Relaxed structures from a DFT study of As on Si's site at the single Shockley stacking fault (3,1) on (0001) in SiC (P63mc); 4H polytype

They can include metastable forms, forms that only their symmetry keeps from distorting, and reference structures, such as a clean host or a free molecule. Many lattices were held, and may come from another functional. Learned potentials proposed many of the starting structures, and made any amorphous part.

A periodic cell with the fault and a point defect at one site (1 As, 144 C and 143 Si atoms, charge +1), relaxed in r2SCAN:
288
Lattice="9.2277 -5.3276 0 0 10.6552 0 -1.538 -0.8879 30.2142" pbc="T T T"
Si 4.614 -2.664 0.001
Si 7.69 -2.664 0.001
Si 0.001 0 0.001
Si 3.076 0 0.001
Si 6.152 0 0.001
Si 1.538 2.664 0.001
Si 4.614 2.664 0.001
Si 7.69 2.664 0.001
Si 0 5.328 0.001
Si 3.076 5.328 0.001
Si 6.152 5.328 0.001
Si 1.538 7.991 0.001
C 4.614 -2.664 1.895
C 7.69 -2.664 1.895
C 0.001 0 1.895
C 3.076 0 1.895
C 6.152 0 1.895
C 1.538 2.664 1.895
C 4.614 2.664 1.895
C 7.69 2.664 1.895
C 0.001 5.328 1.895
C 3.076 5.327 1.895
C 6.152 5.327 1.895
C 1.539 7.991 1.895
Si 7.69 -4.44 2.515
Si 3.076 -1.776 2.515
Si 6.152 -1.776 2.515
Si 1.538 0.888 2.515
Si 4.614 0.888 2.516
Si 7.69 0.888 2.515
Si 0 3.552 2.515
Si 3.076 3.552 2.515
Si 6.152 3.551 2.515
Si 1.538 6.215 2.515
Si 4.614 6.215 2.515
Si 0 8.879 2.515
C 7.69 -4.44 4.405
C 3.076 -1.776 4.405
C 6.152 -1.776 4.405
C 1.538 0.887 4.405
C 4.614 0.887 4.406
C 7.69 0.887 4.405
C 0 3.551 4.405
C 3.076 3.551 4.405
C 6.152 3.551 4.405
C 1.538 6.215 4.405
C 4.614 6.215 4.405
C 0 8.879 4.405
Si 6.152 -3.552 5.03
Si 1.538 -0.889 5.031
Si 4.614 -0.889 5.031
Si 7.69 -0.889 5.031
Si 0 1.775 5.031
Si 3.076 1.775 5.031
Si 6.152 1.775 5.031
Si 1.538 4.439 5.031
Si 4.614 4.439 5.031
Si 7.69 4.439 5.031
Si 0 7.103 5.031
Si 3.076 7.103 5.031
C 6.151 -3.553 6.928
C 1.537 -0.889 6.929
C 4.613 -0.889 6.928
C 7.689 -0.889 6.929
C -0.001 1.775 6.928
C 3.075 1.775 6.929
C 6.151 1.775 6.929
C 1.537 4.439 6.928
C 4.613 4.439 6.929
C 7.689 4.439 6.928
C -0.001 7.103 6.928
C 3.075 7.102 6.928
Si 7.689 -4.441 7.545
Si 3.075 -1.777 7.544
Si 6.151 -1.777 7.545
Si 1.537 0.887 7.544
Si 4.613 0.887 7.544
Si 7.689 0.887 7.545
Si -0.001 3.551 7.544
Si 3.075 3.551 7.544
Si 6.151 3.551 7.544
Si 1.537 6.215 7.545
Si 4.613 6.215 7.545
Si -0.001 8.878 7.545
C 7.689 -4.44 9.439
C 3.075 -1.777 9.439
C 6.152 -1.777 9.439
C 1.537 0.887 9.439
C 4.614 0.887 9.439
C 7.69 0.887 9.439
C -0.001 3.551 9.439
C 3.076 3.552 9.439
C 6.152 3.552 9.439
C 1.537 6.215 9.439
C 4.614 6.216 9.439
C -0.001 8.878 9.439
Si 4.614 -2.664 10.063
Si 7.689 -2.665 10.063
Si -0.003 -0.002 10.059
Si 3.076 -0.002 10.057
Si 6.154 -0.002 10.059
Si 1.536 2.664 10.057
Si 4.615 2.664 10.057
Si 7.69 2.663 10.063
Si 0 5.327 10.063
Si 3.076 5.33 10.059
Si 6.151 5.327 10.062
Si 1.537 7.991 10.063
C 4.614 -2.664 11.963
C 7.69 -2.664 11.963
C -0.003 -0.003 11.962
C 3.076 -0.002 11.962
C 6.156 -0.002 11.962
C 1.537 2.664 11.962
C 4.615 2.664 11.962
C 7.69 2.663 11.963
C 0.001 5.327 11.963
C 3.076 5.332 11.962
C 6.152 5.327 11.963
C 1.538 7.992 11.963
Si 7.688 -4.439 12.581
Si 3.076 -1.78 12.581
Si 6.152 -1.779 12.581
Si 1.533 0.885 12.551
Si 4.62 0.885 12.551
Si 7.693 0.889 12.581
Si -0.003 3.554 12.581
Si 3.076 3.558 12.551
Si 6.156 3.554 12.58
Si 1.536 6.217 12.581
Si 4.616 6.217 12.581
Si 0 8.877 12.581
C 7.688 -4.441 14.474
C 3.077 -1.777 14.476
C 6.156 -1.777 14.474
C 1.504 0.868 14.46
C 4.65 0.868 14.46
C 7.693 0.886 14.474
C 0 3.553 14.476
C 3.077 3.592 14.46
C 6.154 3.552 14.475
C 1.539 6.219 14.474
C 4.614 6.218 14.474
C -0.002 8.879 14.474
Si 6.153 -3.552 15.105
Si 1.535 -0.917 15.111
Si 4.62 -0.917 15.111
Si 7.689 -0.886 15.107
Si -0.026 1.787 15.111
As 3.077 1.776 15.102
Si 6.18 1.787 15.111
Si 7.693 4.441 15.107
Si 1.516 4.459 15.111
Si 4.638 4.458 15.111
Si 0.001 7.104 15.105
Si 3.077 7.101 15.107
C 6.153 -3.552 16.99
C 1.539 -0.888 16.991
C 4.615 -0.888 16.991
C 7.69 -0.888 16.991
C 0 1.776 16.991
C 3.077 1.776 17.032
C 6.154 1.776 16.991
C 1.539 4.441 16.991
C 4.615 4.441 16.991
C 7.692 4.44 16.991
C 0.001 7.104 16.99
C 3.077 7.103 16.991
Si 4.615 -2.668 17.63
Si 7.686 -2.662 17.63
Si -0.001 -0.001 17.63
Si 3.077 -0.026 17.642
Si 6.155 -0.001 17.63
Si 1.516 2.677 17.642
Si 4.638 2.677 17.642
Si 7.695 2.666 17.63
Si -0.003 5.331 17.63
Si 3.077 5.33 17.63
Si 6.157 5.331 17.63
Si 1.538 7.987 17.63
C 4.615 -2.664 19.516
C 7.69 -2.664 19.516
C 0.001 0 19.515
C 3.077 0 19.519
C 6.152 0 19.516
C 1.539 2.664 19.519
C 4.615 2.664 19.519
C 7.69 2.664 19.516
C 0.001 5.328 19.516
C 3.076 5.328 19.516
C 6.152 5.327 19.516
C 1.538 7.992 19.516
Si 6.152 -3.552 20.153
Si 1.536 -0.89 20.154
Si 4.617 -0.89 20.154
Si 7.691 -0.889 20.153
Si -0.002 1.774 20.154
Si 3.076 1.776 20.156
Si 6.155 1.774 20.154
Si 1.538 4.443 20.154
Si 4.614 4.443 20.154
Si 7.69 4.439 20.153
Si 0.001 7.103 20.153
Si 3.076 7.104 20.153
C 6.152 -3.552 22.039
C 1.538 -0.888 22.039
C 4.614 -0.888 22.039
C 7.69 -0.888 22.039
C 0 1.776 22.039
C 3.076 1.776 22.039
C 6.152 1.776 22.039
C 1.538 4.44 22.039
C 4.614 4.44 22.039
C 7.69 4.44 22.039
C 0 7.103 22.039
C 3.076 7.103 22.039
Si 4.614 -2.664 22.669
Si 7.689 -2.664 22.669
Si 0 0 22.669
Si 3.076 -0.001 22.669
Si 6.152 0 22.669
Si 1.538 2.664 22.669
Si 4.614 2.664 22.669
Si 7.69 2.664 22.669
Si 0 5.328 22.669
Si 3.076 5.328 22.669
Si 6.152 5.328 22.669
Si 1.538 7.991 22.669
C 4.614 -2.664 24.55
C 7.69 -2.664 24.55
C 0 0 24.551
C 3.076 0 24.55
C 6.152 0 24.55
C 1.538 2.664 24.55
C 4.614 2.664 24.55
C 7.69 2.664 24.55
C 0 5.327 24.55
C 3.076 5.328 24.551
C 6.152 5.328 24.55
C 1.538 7.991 24.551
Si 7.69 -4.44 25.185
Si 3.076 -1.776 25.185
Si 6.152 -1.776 25.185
Si 1.538 0.888 25.184
Si 4.614 0.888 25.185
Si 7.69 0.888 25.185
Si 0 3.552 25.184
Si 3.076 3.552 25.185
Si 6.152 3.552 25.185
Si 1.538 6.216 25.185
Si 4.614 6.216 25.185
Si 0 8.879 25.185
C 7.69 -4.44 27.075
C 3.076 -1.776 27.075
C 6.152 -1.776 27.075
C 1.538 0.888 27.075
C 4.614 0.888 27.075
C 7.69 0.888 27.075
C 0 3.552 27.075
C 3.076 3.552 27.075
C 6.152 3.552 27.075
C 1.538 6.216 27.075
C 4.614 6.216 27.075
C 0 8.879 27.075
Si 4.614 -2.664 27.7
Si 7.69 -2.664 27.7
Si 0 0 27.7
Si 3.076 0 27.7
Si 6.152 0 27.7
Si 1.538 2.664 27.7
Si 4.614 2.664 27.7
Si 7.69 2.664 27.7
Si 0 5.328 27.699
Si 3.076 5.328 27.7
Si 6.152 5.328 27.7
Si 1.538 7.992 27.7
C 4.614 -2.664 29.586
C 7.69 -2.664 29.586
C 0.001 0 29.586
C 3.076 0 29.586
C 6.152 0 29.586
C 1.538 2.664 29.586
C 4.614 2.664 29.586
C 7.69 2.664 29.586
C 0.001 5.328 29.585
C 3.077 5.328 29.586
C 6.152 5.328 29.586
C 1.539 7.991 29.586

A periodic cell with the fault and a point defect at one site (1 As, 144 C and 143 Si atoms, charge +1), relaxed in r2SCAN:
288
Lattice="9.2277 -5.3276 0 0 10.6552 0 -1.538 -0.8879 30.2142" pbc="T T T"
Si 4.615 -2.665 0.003
Si 7.691 -2.665 0.003
Si 0.001 -0.001 0.003
Si 3.077 -0.001 0.003
Si 6.153 -0.001 0.003
Si 1.539 2.663 0.003
Si 4.615 2.663 0.003
Si 7.691 2.663 0.003
Si 0.001 5.327 0.003
Si 3.077 5.327 0.003
Si 6.153 5.327 0.003
Si 1.539 7.991 0.003
C 4.614 -2.664 1.895
C 7.691 -2.664 1.895
C 0.001 -0.001 1.895
C 3.077 -0.001 1.895
C 6.153 -0.001 1.895
C 1.539 2.663 1.895
C 4.614 2.663 1.895
C 7.69 2.663 1.895
C 0.001 5.327 1.895
C 3.077 5.327 1.895
C 6.153 5.327 1.895
C 1.539 7.991 1.895
Si 7.69 -4.44 2.518
Si 3.076 -1.777 2.517
Si 6.152 -1.777 2.517
Si 1.539 0.887 2.517
Si 4.614 0.887 2.517
Si 7.69 0.887 2.517
Si 0.001 3.551 2.517
Si 3.076 3.551 2.518
Si 6.152 3.551 2.517
Si 1.539 6.215 2.517
Si 4.614 6.215 2.517
Si 0 8.879 2.517
C 7.689 -4.44 4.405
C 3.076 -1.776 4.405
C 6.152 -1.776 4.405
C 1.538 0.887 4.404
C 4.614 0.887 4.405
C 7.69 0.887 4.405
C 0 3.551 4.405
C 3.076 3.551 4.405
C 6.151 3.551 4.405
C 1.538 6.215 4.405
C 4.614 6.215 4.405
C 0 8.879 4.405
Si 6.151 -3.552 5.033
Si 1.538 -0.889 5.032
Si 4.614 -0.889 5.033
Si 7.689 -0.889 5.033
Si 0 1.775 5.032
Si 3.076 1.775 5.032
Si 6.151 1.775 5.032
Si 1.538 4.439 5.033
Si 4.614 4.439 5.033
Si 7.689 4.439 5.032
Si 0 7.103 5.033
Si 3.075 7.103 5.033
C 6.151 -3.552 6.928
C 1.537 -0.888 6.928
C 4.613 -0.888 6.928
C 7.689 -0.889 6.928
C -0.001 1.775 6.928
C 3.075 1.775 6.928
C 6.151 1.775 6.928
C 1.537 4.439 6.928
C 4.613 4.439 6.928
C 7.689 4.439 6.928
C -0.001 7.103 6.928
C 3.075 7.103 6.928
Si 7.689 -4.44 7.546
Si 3.075 -1.776 7.546
Si 6.151 -1.776 7.547
Si 1.537 0.887 7.546
Si 4.613 0.888 7.547
Si 7.689 0.887 7.547
Si -0.001 3.551 7.546
Si 3.075 3.551 7.547
Si 6.151 3.551 7.546
Si 1.537 6.215 7.547
Si 4.613 6.215 7.547
Si -0.001 8.879 7.546
C 7.689 -4.44 9.439
C 3.076 -1.776 9.438
C 6.151 -1.776 9.439
C 1.538 0.888 9.439
C 4.613 0.888 9.439
C 7.689 0.888 9.439
C -0.001 3.552 9.439
C 3.075 3.552 9.439
C 6.151 3.551 9.438
C 1.537 6.215 9.439
C 4.613 6.215 9.439
C 0 8.879 9.439
Si 4.614 -2.664 10.063
Si 7.689 -2.664 10.062
Si 0 0 10.061
Si 3.076 -0.001 10.062
Si 6.152 0 10.063
Si 1.538 2.664 10.062
Si 4.613 2.663 10.063
Si 7.689 2.663 10.062
Si 0 5.328 10.063
Si 3.076 5.328 10.063
Si 6.151 5.327 10.062
Si 1.538 7.991 10.062
C 4.615 -2.664 11.963
C 7.69 -2.664 11.962
C 0 0 11.961
C 3.077 -0.001 11.962
C 6.152 0 11.963
C 1.538 2.664 11.962
C 4.613 2.663 11.963
C 7.689 2.664 11.962
C 0 5.328 11.963
C 3.076 5.327 11.963
C 6.151 5.327 11.962
C 1.539 7.991 11.962
Si 7.689 -4.439 12.573
Si 3.078 -1.777 12.576
Si 6.152 -1.776 12.579
Si 1.54 0.888 12.573
Si 4.614 0.887 12.579
Si 7.69 0.888 12.579
Si 0 3.554 12.576
Si 3.076 3.552 12.579
Si 6.15 3.551 12.575
Si 1.538 6.215 12.58
Si 4.614 6.215 12.579
Si 0 8.878 12.573
C 7.69 -4.439 14.473
C 3.08 -1.778 14.474
C 6.153 -1.776 14.475
C 1.54 0.888 14.473
C 4.615 0.887 14.475
C 7.691 0.888 14.475
C 6.149 3.55 14.474
C 0.001 3.556 14.474
C 3.076 3.551 14.475
C 1.539 6.216 14.475
C 4.615 6.215 14.475
C 0.001 8.879 14.473
Si 6.149 -3.55 15.095
Si 1.544 -0.891 15.065
Si 4.617 -0.888 15.095
Si 7.689 -0.887 15.095
Si 0.001 1.782 15.065
Si 3.08 1.777 15.095
Si 6.152 1.773 15.095
Si 1.541 4.441 15.095
Si 4.612 4.44 15.095
Si 7.685 4.437 15.066
Si 0.001 7.1 15.095
Si 3.077 7.101 15.095
C 6.152 -3.552 16.99
C 1.574 -0.909 16.973
C 4.617 -0.89 16.988
C 7.691 -0.886 16.988
C 0.001 1.816 16.973
C 3.077 1.776 16.99
C 6.15 1.774 16.988
C 1.538 4.442 16.988
C 4.612 4.437 16.988
C 7.656 4.419 16.973
C 0.001 7.103 16.99
C 3.08 7.102 16.988
Si 4.613 -2.663 17.625
Si 7.669 -2.646 17.63
As 0.001 0 17.62
Si 3.104 0.01 17.63
Si 6.153 -0.001 17.624
Si 7.686 2.635 17.63
Si 1.561 2.682 17.63
Si 4.617 2.664 17.625
Si 0.001 5.325 17.625
Si 3.077 5.327 17.623
Si 6.125 5.337 17.629
Si 1.544 7.963 17.629
C 4.615 -2.665 19.515
C 7.69 -2.664 19.515
C 3.078 0 19.515
C 6.153 -0.001 19.514
C 1.54 2.664 19.515
C 4.615 2.663 19.515
C 7.691 2.662 19.515
C 0.001 5.327 19.515
C 3.077 5.327 19.514
C 6.152 5.327 19.515
C 1.539 7.99 19.515
C 0.001 0 19.556
Si 6.15 -3.551 20.155
Si 1.562 -0.902 20.165
Si 4.619 -0.891 20.153
Si 7.69 -0.884 20.153
Si 0.001 1.802 20.165
Si 3.079 1.777 20.155
Si 6.149 1.772 20.153
Si 1.54 4.444 20.153
Si 4.611 4.437 20.153
Si 7.668 4.426 20.165
Si 0.001 7.1 20.155
Si 3.081 7.1 20.153
C 6.152 -3.553 22.04
C 1.539 -0.889 22.042
C 4.614 -0.889 22.039
C 7.69 -0.89 22.039
C 0.001 1.774 22.042
C 3.077 1.775 22.04
C 6.153 1.775 22.039
C 1.539 4.438 22.039
C 4.615 4.438 22.039
C 7.69 4.438 22.041
C 0.001 7.102 22.04
C 3.076 7.102 22.039
Si 4.614 -2.665 22.671
Si 7.688 -2.663 22.673
Si 0.001 -0.002 22.673
Si 3.08 0 22.673
Si 6.153 -0.001 22.671
Si 1.541 2.664 22.673
Si 4.615 2.663 22.671
Si 7.69 2.659 22.672
Si 0.001 5.326 22.671
Si 3.077 5.326 22.671
Si 6.15 5.328 22.673
Si 1.539 7.987 22.672
C 4.614 -2.665 24.55
C 7.69 -2.665 24.551
C 0 -0.002 24.551
C 3.076 -0.002 24.551
C 6.153 -0.002 24.55
C 1.538 2.663 24.551
C 4.614 2.662 24.55
C 7.69 2.662 24.551
C 0.001 5.326 24.55
C 3.076 5.326 24.551
C 6.152 5.326 24.551
C 1.539 7.99 24.551
Si 7.69 -4.441 25.187
Si 3.077 -1.778 25.187
Si 6.152 -1.777 25.187
Si 1.539 0.887 25.187
Si 4.615 0.887 25.187
Si 7.691 0.886 25.187
Si 6.152 3.55 25.187
Si 0 3.551 25.187
Si 3.077 3.551 25.187
Si 1.539 6.214 25.187
Si 4.614 6.214 25.187
Si 0.001 8.877 25.187
C 7.69 -4.441 27.075
C 3.077 -1.777 27.075
C 6.152 -1.777 27.075
C 1.538 0.886 27.075
C 4.614 0.887 27.075
C 7.69 0.886 27.075
C 0 3.55 27.075
C 3.077 3.55 27.075
C 6.152 3.55 27.075
C 1.538 6.214 27.075
C 4.614 6.214 27.075
C 0.001 8.878 27.075
Si 4.615 -2.665 27.702
Si 7.69 -2.665 27.702
Si 0.001 -0.002 27.702
Si 3.077 -0.001 27.702
Si 6.152 -0.002 27.702
Si 1.539 2.663 27.702
Si 4.614 2.662 27.702
Si 7.69 2.662 27.702
Si 0.001 5.326 27.702
Si 3.076 5.326 27.702
Si 6.152 5.326 27.702
Si 1.539 7.99 27.702
C 4.615 -2.665 29.586
C 7.691 -2.665 29.586
C 0.001 -0.001 29.586
C 3.077 -0.001 29.585
C 6.153 -0.001 29.585
C 1.539 2.663 29.585
C 4.615 2.663 29.586
C 7.691 2.663 29.585
C 0.001 5.327 29.586
C 3.077 5.327 29.585
C 6.153 5.327 29.586
C 1.539 7.991 29.586

A periodic cell with the fault and a point defect at one site (1 As, 144 C and 143 Si atoms, charge +1), relaxed in r2SCAN:
288
Lattice="9.2277 -5.3276 0 0 10.6552 0 -1.538 -0.8879 30.2142" pbc="T T T"
Si 4.614 -2.664 -0.002
Si 7.69 -2.664 -0.002
Si 0 0 -0.002
Si 3.076 0 -0.002
Si 6.152 0 -0.002
Si 1.538 2.664 -0.002
Si 4.614 2.664 -0.002
Si 7.69 2.664 -0.002
Si 0 5.328 -0.002
Si 3.076 5.328 -0.002
Si 6.152 5.328 -0.002
Si 1.538 7.992 -0.002
C 4.614 -2.664 1.894
C 7.689 -2.664 1.894
C 0 0 1.894
C 3.076 0 1.894
C 6.152 0 1.894
C 1.538 2.663 1.894
C 4.614 2.664 1.894
C 7.69 2.664 1.894
C 0 5.327 1.894
C 3.076 5.327 1.894
C 6.152 5.327 1.894
C 1.538 7.991 1.894
Si 7.689 -4.44 2.512
Si 3.076 -1.776 2.512
Si 6.151 -1.776 2.512
Si 1.538 0.888 2.512
Si 4.614 0.888 2.512
Si 7.689 0.888 2.512
Si 0 3.551 2.512
Si 3.076 3.551 2.512
Si 6.152 3.551 2.511
Si 1.538 6.215 2.512
Si 4.613 6.215 2.512
Si 0 8.879 2.512
C 7.689 -4.44 4.404
C 3.075 -1.777 4.404
C 6.151 -1.777 4.403
C 1.537 0.887 4.404
C 4.613 0.887 4.404
C 7.689 0.887 4.403
C -0.001 3.551 4.404
C 3.075 3.551 4.404
C 6.151 3.551 4.403
C 1.537 6.215 4.403
C 4.613 6.215 4.403
C -0.001 8.878 4.404
Si 6.15 -3.552 5.027
Si 1.537 -0.889 5.027
Si 4.613 -0.889 5.027
Si 7.688 -0.889 5.027
Si -0.001 1.775 5.027
Si 3.075 1.775 5.027
Si 6.151 1.775 5.027
Si 1.537 4.439 5.027
Si 4.613 4.439 5.027
Si 7.688 4.439 5.027
Si -0.001 7.102 5.027
Si 3.075 7.102 5.027
C 6.15 -3.553 6.926
C 1.536 -0.89 6.928
C 4.613 -0.889 6.927
C 7.688 -0.889 6.926
C -0.002 1.774 6.928
C 3.075 1.774 6.928
C 6.151 1.775 6.926
C 1.537 4.438 6.927
C 4.613 4.439 6.926
C 7.688 4.438 6.927
C -0.001 7.101 6.926
C 3.074 7.101 6.926
Si 7.686 -4.441 7.54
Si 3.075 -1.779 7.54
Si 6.151 -1.777 7.543
Si 1.537 0.886 7.538
Si 4.615 0.887 7.539
Si 7.689 0.887 7.542
Si -0.003 3.552 7.54
Si 3.076 3.552 7.539
Si 6.151 3.55 7.542
Si 1.537 6.214 7.543
Si 4.613 6.214 7.542
Si -0.002 8.876 7.54
C 7.687 -4.44 9.436
C 3.076 -1.779 9.436
C 6.152 -1.777 9.438
C 1.537 0.887 9.445
C 4.616 0.887 9.436
C 7.689 0.887 9.437
C -0.002 3.553 9.436
C 3.077 3.553 9.436
C 6.151 3.55 9.438
C 1.538 6.215 9.438
C 4.613 6.214 9.437
C -0.001 8.876 9.436
Si -0.008 -0.005 10.037
Si 3.083 -0.005 10.037
Si 1.537 2.672 10.037
Si 4.616 -2.666 10.062
Si 7.688 -2.664 10.062
Si 6.154 -0.002 10.062
Si 4.615 2.664 10.062
Si 7.687 2.661 10.062
Si -0.001 5.329 10.062
Si 3.076 5.329 10.062
Si 6.149 5.326 10.062
Si 1.537 7.989 10.062
C 4.616 -2.665 11.961
C 7.689 -2.664 11.963
C -0.031 -0.018 11.952
C 3.108 -0.019 11.952
C 6.154 -0.002 11.961
C 1.538 2.699 11.951
C 4.615 2.664 11.963
C 7.688 2.663 11.961
C 0.001 5.329 11.962
C 3.076 5.329 11.962
C 6.151 5.326 11.961
C 1.538 7.99 11.963
Si 7.664 -4.429 12.598
Si 3.08 -1.805 12.598
Si 6.15 -1.775 12.592
As 1.538 0.887 12.596
Si 4.641 0.898 12.597
Si 7.69 0.888 12.591
Si -0.022 3.569 12.598
Si 3.099 3.569 12.598
Si 6.155 3.553 12.592
Si 1.539 6.213 12.592
Si 4.614 6.215 12.591
Si -0.003 8.851 12.598
C 7.69 -4.439 14.478
C 3.077 -1.776 14.478
C 6.152 -1.775 14.477
C 1.539 0.888 14.522
C 4.616 0.888 14.478
C 7.691 0.888 14.477
C 0.001 3.553 14.479
C 3.078 3.552 14.478
C 6.154 3.553 14.477
C 1.539 6.215 14.477
C 4.615 6.216 14.477
C 0.001 8.879 14.479
Si 6.148 -3.549 15.112
Si 1.539 -0.915 15.126
Si 4.618 -0.889 15.113
Si 7.687 -0.885 15.113
Si -0.022 1.79 15.126
Si 3.101 1.789 15.126
Si 6.158 1.778 15.112
Si 1.54 4.443 15.113
Si 4.619 4.443 15.112
Si 7.689 4.438 15.113
Si 0.001 7.099 15.112
Si 3.077 7.099 15.113
C 6.153 -3.551 16.993
C 1.539 -0.887 16.997
C 4.615 -0.887 16.993
C 7.691 -0.887 16.993
C 0.002 1.776 16.997
C 3.077 1.776 16.996
C 6.154 1.777 16.993
C 1.539 4.44 16.993
C 4.615 4.44 16.993
C 7.691 4.44 16.993
C 0.002 7.104 16.993
C 3.077 7.104 16.993
Si 4.615 -2.664 17.63
Si 7.688 -2.661 17.633
Si -0.001 -0.001 17.633
Si 3.08 -0.001 17.633
Si 6.153 0.001 17.631
Si 1.54 2.667 17.633
Si 4.618 2.666 17.633
Si 7.691 2.664 17.631
Si 0.001 5.328 17.631
Si 3.078 5.328 17.63
Si 6.153 5.328 17.631
Si 1.539 7.988 17.633
C 4.614 -2.664 19.516
C 7.69 -2.664 19.517
C 0.001 0 19.517
C 3.076 0 19.517
C 6.152 0 19.517
C 1.538 2.664 19.517
C 4.614 2.664 19.517
C 7.69 2.664 19.516
C 0 5.328 19.516
C 3.076 5.328 19.516
C 6.152 5.328 19.516
C 1.538 7.992 19.517
Si 6.152 -3.552 20.152
Si 1.539 -0.888 20.152
Si 4.615 -0.888 20.152
Si 7.69 -0.888 20.152
Si 0 1.776 20.152
Si 3.076 1.776 20.152
Si 6.152 1.776 20.151
Si 1.538 4.44 20.152
Si 4.614 4.44 20.151
Si 7.69 4.44 20.152
Si 0 7.104 20.151
Si 3.077 7.104 20.152
C 6.151 -3.552 22.039
C 1.538 -0.888 22.039
C 4.613 -0.888 22.039
C 7.689 -0.888 22.039
C 0 1.776 22.039
C 3.076 1.776 22.039
C 6.151 1.776 22.039
C 1.538 4.44 22.039
C 4.613 4.44 22.039
C 7.689 4.44 22.039
C 0 7.103 22.039
C 3.075 7.103 22.039
Si 4.613 -2.664 22.667
Si 7.689 -2.664 22.667
Si 0 0 22.667
Si 3.076 0 22.667
Si 6.151 0 22.667
Si 1.538 2.664 22.667
Si 4.614 2.664 22.667
Si 7.689 2.664 22.667
Si 0 5.328 22.667
Si 3.076 5.328 22.667
Si 6.151 5.328 22.667
Si 1.538 7.991 22.667
C 4.613 -2.664 24.55
C 7.689 -2.664 24.55
C -0.001 0 24.55
C 3.075 0 24.55
C 6.151 0 24.55
C 1.537 2.664 24.55
C 4.613 2.664 24.55
C 7.689 2.664 24.55
C -0.001 5.328 24.55
C 3.075 5.327 24.55
C 6.151 5.328 24.55
C 1.537 7.991 24.55
Si 7.689 -4.44 25.182
Si 3.075 -1.776 25.182
Si 6.151 -1.776 25.182
Si 1.537 0.888 25.182
Si 4.613 0.888 25.182
Si 7.689 0.888 25.182
Si -0.001 3.552 25.182
Si 3.075 3.552 25.182
Si 6.151 3.552 25.182
Si 1.537 6.215 25.182
Si 4.613 6.216 25.182
Si -0.001 8.879 25.182
C 7.689 -4.439 27.074
C 3.075 -1.776 27.074
C 6.151 -1.776 27.074
C 1.537 0.888 27.074
C 4.613 0.888 27.074
C 7.689 0.888 27.074
C -0.001 3.552 27.074
C 3.075 3.552 27.074
C 6.151 3.552 27.074
C 1.537 6.216 27.074
C 4.613 6.216 27.074
C -0.001 8.879 27.074
Si 4.613 -2.664 27.697
Si 7.689 -2.664 27.697
Si -0.001 0 27.696
Si 3.075 0 27.697
Si 6.151 0 27.696
Si 1.537 2.664 27.697
Si 4.613 2.664 27.696
Si 7.689 2.664 27.697
Si 0 5.328 27.697
Si 3.075 5.328 27.697
Si 6.151 5.328 27.696
Si 1.537 7.992 27.696
C 4.614 -2.664 29.585
C 7.69 -2.664 29.585
C 0 0 29.585
C 3.076 0 29.584
C 6.152 0 29.584
C 1.538 2.664 29.585
C 4.614 2.664 29.584
C 7.69 2.664 29.585
C 0 5.328 29.585
C 3.076 5.328 29.585
C 6.152 5.328 29.584
C 1.538 7.992 29.584
